Relaxed structures from a DFT study of these cases:
- Si vacancy in Mo3Si (Pm-3n)
- Si on Mo's site in Mo3Si (Pm-3n)
- Mo on Si's site in Mo3Si (Pm-3n)
- Mo on Si's site paired with interstitial Si in Mo3Si (Pm-3n)
- Mo vacancy in Mo3Si (Pm-3n)
- Si on Mo's site paired with interstitial Mo in Mo3Si (Pm-3n)

They can include metastable forms and reference structures, such as a clean host or a free molecule. Learned potentials proposed many of the starting structures, and made any amorphous part.

A periodic cell (Mo97Si31), relaxed in r2SCAN:
128
Lattice="9.7678 9.7678 0 9.7678 0 9.7678 9.7678 0 -9.7678" pbc="T T T"
Mo 8.548 0.006 -7.326
Mo 12.211 2.442 -7.325
Mo 13.44 4.92 -7.326
Mo 15.873 4.878 -7.326
Si 17.094 7.326 -7.326
Mo 20.748 9.732 -7.326
Mo 9.733 2.442 -6.096
Mo 14.689 2.442 -6.095
Mo 14.659 7.333 -6.103
Mo 19.53 7.318 -6.103
Mo 7.318 1.218 -4.878
Mo 17.102 3.665 -4.878
Si 14.657 4.888 -4.88
Mo 12.21 6.104 -4.89
Mo 17.096 6.106 -4.882
Mo 17.093 8.546 -4.883
Mo 21.978 8.546 -4.89
Si 19.531 9.763 -4.88
Mo 12.211 1.211 -4.847
Mo 12.21 3.672 -4.848
Mo 9.774 2.442 -3.663
Mo 14.646 2.442 -3.663
Mo 14.653 7.327 -3.662
Mo 19.535 7.324 -3.662
Si 7.327 2.442 -2.442
Si 12.21 2.442 -2.429
Si 17.094 2.442 -2.442
Mo 8.546 4.885 -2.441
Mo 10.987 4.89 -2.434
Mo 13.434 4.89 -2.434
Mo 15.874 4.885 -2.441
Mo 18.314 4.885 -2.444
Mo 20.755 4.89 -2.45
Si 12.21 7.326 -2.442
Si 17.094 7.326 -2.442
Si 21.978 7.325 -2.442
Mo 13.434 9.761 -2.45
Mo 15.874 9.766 -2.444
Mo 18.314 9.766 -2.441
Mo 20.755 9.761 -2.434
Mo 23.202 9.761 -2.434
Mo 25.642 9.766 -2.441
Mo 4.878 2.442 -1.221
Mo 9.774 2.442 -1.221
Mo 14.646 2.442 -1.221
Mo 19.542 2.442 -1.221
Mo 9.767 7.324 -1.222
Mo 14.654 7.324 -1.222
Mo 19.535 7.327 -1.222
Mo 24.422 7.327 -1.222
Si 9.772 0.003 0.003
Si 14.649 0.003 0.003
Mo 2.442 1.211 -0.035
Mo 7.334 1.218 -0.007
Mo 12.21 1.221 0.002
Mo 17.087 1.218 -0.007
Mo 7.334 3.665 -0.006
Mo 12.21 3.663 0.002
Mo 17.087 3.665 -0.006
Mo 21.978 3.672 -0.036
Si 9.772 4.881 0.003
Si 14.649 4.881 0.003
Si 19.532 4.889 -0.005
Mo 7.328 6.106 -0.002
Mo 12.21 6.105 0.006
Mo 17.093 6.105 -0.002
Mo 21.978 6.105 0.006
Mo 12.21 8.546 0.006
Mo 17.096 8.546 -0.002
Mo 21.978 8.547 0.006
Mo 26.86 8.546 -0.002
Si 14.657 9.763 -0.005
Mo 4.921 2.442 1.212
Mo 9.77 2.442 1.221
Mo 14.651 2.442 1.221
Mo 19.5 2.442 1.211
Mo 9.762 7.318 1.218
Mo 14.659 7.318 1.218
Mo 19.53 7.334 1.218
Mo 24.426 7.333 1.218
Mo 6.106 0.006 2.442
Mo 8.547 0.006 2.442
Mo 10.989 0.002 2.442
Mo 13.431 0.002 2.442
Mo 15.873 0.006 2.442
Si 7.339 2.442 2.442
Si 12.211 2.442 2.442
Si 17.082 2.441 2.442
Mo 8.547 4.878 2.442
Mo 10.989 4.881 2.442
Mo 13.432 4.882 2.442
Mo 15.873 4.878 2.442
Mo 18.315 4.878 2.442
Mo 20.747 4.92 2.442
Si 12.21 7.313 2.442
Si 17.094 7.325 2.442
Si 21.978 7.338 2.442
Mo 13.441 9.731 2.442
Mo 9.771 2.442 3.663
Mo 14.65 2.442 3.663
Mo 14.658 7.318 3.665
Mo 19.53 7.333 3.665
Si 9.771 0.002 4.88
Si 14.65 0.003 4.881
Mo 7.335 1.218 4.89
Mo 12.21 1.22 4.882
Mo 12.21 3.663 4.882
Mo 17.086 3.665 4.89
Si 9.771 4.881 4.881
Si 14.649 4.88 4.881
Si 19.532 4.888 4.889
Mo 12.21 6.104 4.878
Mo 17.092 6.106 4.885
Mo 17.096 8.546 4.885
Mo 21.978 8.546 4.878
Si 14.657 9.763 4.888
Mo 9.774 2.442 6.105
Mo 14.646 2.442 6.105
Mo 14.654 7.324 6.106
Mo 19.535 7.327 6.106
Si 12.211 2.442 7.313
Mo 13.434 4.89 7.318
Mo 15.874 4.885 7.324
Si 17.094 7.326 7.326
Mo 18.314 9.766 7.324
Mo 20.755 9.761 7.318
Si 14.657 4.888 9.763
Si 19.532 9.762 9.763

A periodic cell (Mo95Si33), relaxed in r2SCAN:
128
Lattice="9.7678 9.7678 0 9.7678 0 9.7678 9.7678 0 -9.7678" pbc="T T T"
Si 12.202 2.437 -7.33
Mo 13.441 4.889 -7.33
Mo 15.879 4.88 -7.324
Si 17.092 7.326 -7.326
Mo 18.309 9.758 -7.331
Mo 20.761 9.759 -7.332
Mo 9.766 2.438 -6.193
Mo 14.653 2.441 -6.104
Mo 14.651 7.325 -6.106
Mo 19.536 7.318 -6.103
Si 9.768 0.014 -4.904
Mo 7.326 1.215 -4.895
Mo 12.209 1.215 -4.894
Mo 12.208 3.667 -4.896
Mo 17.094 3.661 -4.876
Si 14.651 4.884 -4.885
Si 19.536 4.875 -4.873
Mo 12.208 6.107 -4.886
Mo 17.095 6.102 -4.883
Mo 17.095 8.543 -4.885
Mo 21.976 8.543 -4.885
Si 14.652 9.766 -4.885
Mo 9.768 2.441 -3.692
Mo 14.655 2.442 -3.666
Mo 14.651 7.326 -3.663
Mo 19.536 7.329 -3.662
Mo 8.548 0.001 -2.451
Mo 10.987 0.001 -2.451
Si 7.333 2.442 -2.456
Si 12.202 2.442 -2.455
Mo 8.549 4.883 -2.452
Mo 10.986 4.883 -2.451
Mo 3.665 0.002 -2.441
Mo 6.107 0.002 -2.443
Mo 13.428 0.001 -2.443
Mo 15.87 0.001 -2.441
Si 17.109 2.442 -2.421
Mo 13.428 4.882 -2.444
Mo 15.869 4.882 -2.441
Mo 18.31 4.883 -2.433
Mo 20.761 4.883 -2.433
Si 12.21 7.327 -2.442
Si 17.092 7.325 -2.442
Si 21.979 7.325 -2.442
Mo 4.89 2.442 -1.224
Mo 9.768 2.442 -1.234
Mo 14.645 2.442 -1.224
Mo 9.768 7.328 -1.221
Mo 14.651 7.326 -1.221
Mo 19.535 7.332 -1.223
Mo 24.42 7.326 -1.221
Mo 19.535 2.434 -1.135
Si 9.768 0.006 -0.006
Si 19.534 0.022 0.015
Mo 2.448 1.214 0.009
Mo 7.325 1.223 -0.003
Mo 12.21 1.224 -0.003
Mo 17.086 1.214 0.007
Mo 7.325 3.661 -0.003
Mo 12.21 3.661 -0.003
Mo 17.091 3.667 0.01
Mo 21.979 3.668 0.011
Si 9.768 4.881 -0.006
Si 14.653 4.885 -0.001
Si 19.535 4.892 -0.007
Si 24.418 4.885 -0.001
Mo 7.329 6.099 -0.002
Mo 12.206 6.099 -0.003
Mo 17.087 6.115 0.002
Mo 21.984 6.115 0.002
Mo 12.213 8.537 0.004
Mo 26.858 8.537 0.003
Mo 17.097 8.553 -0.002
Mo 21.974 8.553 -0.002
Si 14.649 9.766 0
Si 24.422 9.766 0
Mo 4.889 2.442 1.215
Mo 9.768 2.442 1.221
Mo 14.647 2.442 1.215
Si 19.559 2.557 1.22
Mo 9.768 7.321 1.226
Mo 14.651 7.326 1.221
Mo 19.535 7.333 1.227
Mo 24.42 7.326 1.221
Mo 6.11 0.003 2.443
Mo 8.549 0 2.445
Mo 10.987 0 2.445
Mo 13.425 0.003 2.443
Si 7.33 2.442 2.447
Si 12.206 2.442 2.447
Si 17.108 2.437 2.433
Mo 8.549 4.884 2.444
Mo 10.987 4.884 2.444
Mo 13.425 4.88 2.443
Mo 15.863 4.888 2.438
Mo 18.308 4.889 2.429
Mo 20.763 4.889 2.429
Si 12.211 7.326 2.442
Si 17.092 7.324 2.441
Si 21.979 7.325 2.441
Mo 13.44 9.762 2.439
Mo 25.631 9.763 2.439
Mo 9.768 2.441 3.675
Mo 14.652 2.441 3.663
Mo 14.652 7.325 3.662
Mo 19.536 7.332 3.666
Si 9.768 0.007 4.898
Mo 7.327 1.222 4.892
Mo 12.209 1.222 4.892
Mo 12.209 3.66 4.892
Mo 17.095 3.667 4.871
Si 14.652 4.884 4.883
Si 19.536 4.866 4.859
Mo 12.208 6.102 4.885
Mo 17.095 6.107 4.882
Mo 17.095 8.549 4.885
Mo 21.976 8.549 4.885
Si 14.651 9.766 4.883
Mo 9.768 2.442 6.133
Mo 14.648 2.442 6.102
Mo 14.652 7.326 6.104
Mo 19.535 7.321 6.107
Mo 8.542 0 7.338
Mo 10.993 0 7.338
Si 12.193 2.442 7.348
Mo 13.434 4.882 7.327
Mo 15.876 4.882 7.324
Si 17.093 7.326 7.326
